Relaxed structures: Fm-3m CsF(110) on Cmce Ba2PdF6(100)

3 cells of CsF(110) on 2 of Ba2PdF6(100), with [001] along [001]; the film is strained by +3.2% and −2.7% in the plane and +0.6% along its normal. The learned potential PET-MAD placed the film on the substrate, for up to three pairs of terminations. DFT then relaxed up to 6 Å on each side of the interface, with the rest of the substrate held and the rest of the film rigid, and the same atoms of each slab alone.

The interface (24 Ba, 27 Cs, 99 F and 12 Pd atoms), relaxed in r2SCAN+rVV10:
162
Lattice="6.1398 0 0 0 12.2819 0 0 0 57.6" pbc="T T F"
F 1.495 1.486 6.917
F 4.655 4.646 6.921
F 1.495 7.627 6.917
F 4.655 10.786 6.921
Ba 0.005 3.067 8.14
Ba 3.072 6.137 8.139
Ba 0.005 9.208 8.14
Ba 3.072 12.278 8.139
F 5.14 1 9.485
F 2.086 2.078 9.543
F 4.071 4.059 9.549
F 1.003 5.145 9.48
F 5.14 7.141 9.485
F 2.086 8.219 9.543
F 4.071 10.2 9.549
F 1.003 11.286 9.48
Pd 0.001 0 10.894
Pd 3.074 3.068 10.924
Pd 0.001 6.141 10.894
Pd 3.074 9.209 10.924
F 5.154 0.982 12.309
F 2.084 2.089 12.309
F 4.056 4.052 12.309
F 0.986 5.159 12.309
F 5.154 7.123 12.309
F 2.084 8.23 12.309
F 4.056 10.193 12.309
F 0.986 11.3 12.309
Ba 3.07 0 13.639
Ba 0 3.071 13.639
Ba 3.07 6.141 13.639
Ba 0 9.211 13.639
F 1.535 1.502 15.168
F 4.605 1.568 15.168
F 1.535 4.573 15.168
F 4.605 4.639 15.168
F 1.535 7.643 15.168
F 4.605 7.709 15.168
F 1.535 10.714 15.168
F 4.605 10.78 15.168
Ba 0 0 16.697
Ba 3.07 3.071 16.697
Ba 0 6.141 16.697
Ba 3.07 9.211 16.697
F 4.056 0.982 18.027
F 0.986 2.089 18.027
F 5.154 4.052 18.027
F 2.084 5.159 18.027
F 4.056 7.123 18.027
F 0.986 8.23 18.027
F 5.154 10.193 18.027
F 2.084 11.3 18.027
Pd 3.07 0 19.43
Pd 0 3.071 19.43
Pd 3.07 6.141 19.43
Pd 0 9.211 19.43
F 4.056 0.982 20.834
F 0.986 2.089 20.834
F 5.154 4.052 20.834
F 2.084 5.159 20.834
F 4.056 7.123 20.834
F 0.986 8.23 20.834
F 5.154 10.193 20.834
F 2.084 11.3 20.834
Ba 0 0 22.163
Ba 3.07 3.071 22.163
Ba 0 6.141 22.163
Ba 3.07 9.211 22.163
F 1.535 1.502 23.693
F 4.605 1.568 23.693
F 1.535 4.573 23.693
F 4.605 4.639 23.693
F 1.535 7.643 23.693
F 4.605 7.709 23.693
F 1.535 10.714 23.693
F 4.605 10.78 23.693
Ba 3.07 0 25.222
Ba 0 3.071 25.222
Ba 3.07 6.141 25.222
Ba 0 9.211 25.222
F 3.728 3.777 26.162
F 0.684 5.441 26.231
F 3.835 10.058 26.4
F 0.868 11.405 26.449
F 5.017 1.027 26.658
F 1.94 8.065 26.67
F 1.85 1.866 26.759
F 4.95 7.319 26.866
Pd 3.093 2.962 27.842
Pd 0.036 6.188 27.937
Pd 3.008 9.135 27.939
Pd 6.115 0.035 27.961
F 4.287 4.158 28.861
F 1.334 5.074 28.912
F 3.98 10.328 29.153
F 1.203 11.443 29.223
F 5.132 0.798 29.493
F 2.493 2.115 29.51
F 2.303 8.088 29.468
F 5.472 6.869 29.686
Ba 0.04 9.358 30.109
Ba 0.139 3.067 30.222
Ba 3.21 5.797 30.765
Ba 3.055 12.102 31.056
F 4.433 3.838 31.85
F 1.133 4.897 31.834
F 1.019 1.341 31.867
F 1.627 10.03 31.929
F 4.748 10.122 31.968
F 3.421 6.923 33.086
Cs 0.248 7.319 33.339
F 3.383 12.277 33.573
Cs 0.169 11.702 33.784
Cs 0.134 3.285 33.915
Cs 3.276 9.51 34.512
F 0.242 9.332 35.451
F 0.234 5.521 35.674
Cs 3.285 5.606 35.712
Cs 3.207 1.319 35.979
F 0.134 1.37 36.014
F 3.279 3.534 37.785
F 3.288 7.461 37.794
Cs 0.215 7.572 37.774
Cs 0.18 11.433 37.808
Cs 0.2 3.485 37.947
F 3.25 11.599 37.882
F 0.202 1.376 39.97
Cs 3.272 1.376 39.97
F 0.202 5.47 39.97
Cs 3.272 5.47 39.97
F 0.202 9.564 39.97
Cs 3.272 9.564 39.97
Cs 0.202 3.423 42.086
F 3.272 3.423 42.086
Cs 0.202 7.517 42.086
F 3.272 7.517 42.086
Cs 0.202 11.611 42.086
F 3.272 11.611 42.086
F 0.202 1.376 44.203
Cs 3.272 1.376 44.203
F 0.202 5.47 44.203
Cs 3.272 5.47 44.203
F 0.202 9.564 44.203
Cs 3.272 9.564 44.203
F 3.26 3.428 46.292
F 3.26 7.522 46.292
F 3.26 11.616 46.292
Cs 0.191 3.42 46.357
Cs 0.191 7.514 46.357
Cs 0.191 11.608 46.357
Cs 3.279 1.381 48.475
Cs 3.279 5.475 48.475
Cs 3.279 9.569 48.475
F 0.196 1.374 48.619
F 0.196 5.468 48.619
F 0.196 9.562 48.619
F 3.264 3.433 50.426
F 3.264 7.527 50.426
F 3.264 11.621 50.426
Cs 0.203 3.419 50.599
Cs 0.203 7.513 50.599
Cs 0.203 11.607 50.599

The strained slab of Fm-3m CsF(110) alone (27 Cs and 27 F atoms), relaxed in r2SCAN+rVV10:
54
Lattice="6.1398 0 0 0 12.2819 0 0 0 30.24" pbc="T T F"
Cs 6.12 3.42 6.691
Cs 0.405 7.477 6.689
Cs 0.171 11.587 6.662
F 2.836 3.421 6.827
F 3.681 7.465 6.818
F 3.216 11.581 6.788
F 0.069 1.344 8.632
F 0.295 9.548 8.634
Cs 3.155 1.347 8.736
F 0.194 5.449 8.666
Cs 3.357 9.536 8.732
Cs 3.266 5.444 8.759
Cs 0.212 3.394 10.88
F 3.303 3.395 10.924
Cs 0.183 7.496 10.883
F 3.221 7.497 10.924
Cs 0.199 11.584 10.88
F 3.268 11.584 10.919
F 0.204 1.352 13.015
Cs 3.274 1.352 13.015
F 0.204 5.446 13.015
Cs 3.274 5.446 13.015
F 0.204 9.54 13.015
Cs 3.274 9.54 13.015
Cs 0.204 3.399 15.132
F 3.274 3.399 15.132
Cs 0.204 7.493 15.132
F 3.274 7.493 15.132
Cs 0.204 11.587 15.132
F 3.274 11.587 15.132
F 0.204 1.352 17.248
Cs 3.274 1.352 17.248
F 0.204 5.446 17.248
Cs 3.274 5.446 17.248
F 0.204 9.54 17.248
Cs 3.274 9.54 17.248
F 3.262 3.404 19.337
F 3.262 7.498 19.337
F 3.262 11.592 19.337
Cs 0.193 3.396 19.402
Cs 0.193 7.49 19.402
Cs 0.193 11.584 19.402
Cs 3.28 1.357 21.52
Cs 3.28 5.451 21.52
Cs 3.28 9.545 21.52
F 0.197 1.35 21.665
F 0.197 5.444 21.665
F 0.197 9.538 21.665
F 3.266 3.409 23.471
F 3.266 7.503 23.471
F 3.266 11.597 23.471
Cs 0.205 3.395 23.645
Cs 0.205 7.489 23.645
Cs 0.205 11.583 23.645
